Monoclinic Sr2SnSiGe from first principles

This crystal was modelled from Sr2SnGe2 (Cmmm; itself a constructed crystal) by replacing 50% of the Ge by Si in an ordered pattern.

Method
Structure relaxed by r2SCAN in our DFT code. Also run on that structure: RPA@r2SCAN (VASP). Relaxed separately: the hybrid HSE06 (our DFT code) and PBEsol (our DFT code).

Computing times, on virtual CPUs of a shared AMD EPYC server
Method | k-points | One run
r2SCAN (our DFT code) | 10×8×5 | 2 min on 1 CPU
PBEsol (our DFT code) | 10×8×5 | 70 s on 1 CPU
r2SCAN+SOC (our DFT code) | 10×8×5 | 2.5 min on 2 CPUs
HSE06 (our DFT code) | 8×7×4 | 82 s on 4 CPUs
RPA@r2SCAN (VASP) | n/a | not given
One run is the wall time to compute the 5-atom cell from scratch, at fixed geometry with those k-points, plus any analysis of its bands, orbitals and charges, which differs between methods. The RPA's time for a cell covers about twenty starts of its program, on the primitive cell and several k-meshes, which count as one run.

The relaxed crystal lies within 0.1 Å of the higher symmetry Amm2. In a test of crystals so near a higher symmetry, about one in twenty had stopped over 1 meV per atom short of its minimum. The RPA's numerical error is about 5 meV per atom in a crystal with a clear gap and 15 in one without, or at times three times that, so it doesn't resolve smaller differences. HSE06 tends to make a metal's bands too wide and its moments too large, so a GGA is often nearer to measurement. The density of states is a broadened average over interpolated bands, and can be 20% or more from the value at the Fermi level itself.

Structure
The crystal is monoclinic, Pm (No. 6), with a = 3.963 Å, b = 4.678 Å, c = 7.728 Å, β = 104.7°. Its sites are Si 1b (0.698, 1/2, 0.395); Ge 1b (0.293, 1/2, 0.587); Sr 1a (0.872, 0, 0.745), 1a (0.128, 0, 0.256); Sn 1b (0.509, 1/2, 0.017).

Properties
Property | Method and value
Formation energy (eV/atom) | r2SCAN gives −0.575, HSE06 gives −0.503, PBEsol gives −0.561, RPA@r2SCAN gives −0.511
Volume per atom (Å³) | r2SCAN gives 27.71, HSE06 gives 27.78, PBEsol gives 26.67
Bulk modulus (GPa) | HSE06 gives 38, PBEsol gives 45
Density of states at E_F (states/eV per atom) | r2SCAN gives 0.30, HSE06 gives 0.26, PBEsol gives 0.35
Shear modulus (GPa) | HSE06 gives 24, PBEsol gives 28
Debye temperature from elasticity (K) | HSE06 gives 247, PBEsol gives 265
Highest phonon at Γ (cm⁻¹) | r2SCAN gives 343, HSE06 gives 350, PBEsol gives 339

It has no band gap in r2SCAN. It has none in HSE06 either.

Stability
At 0 K, r2SCAN finds no imaginary vibration at the zone centre.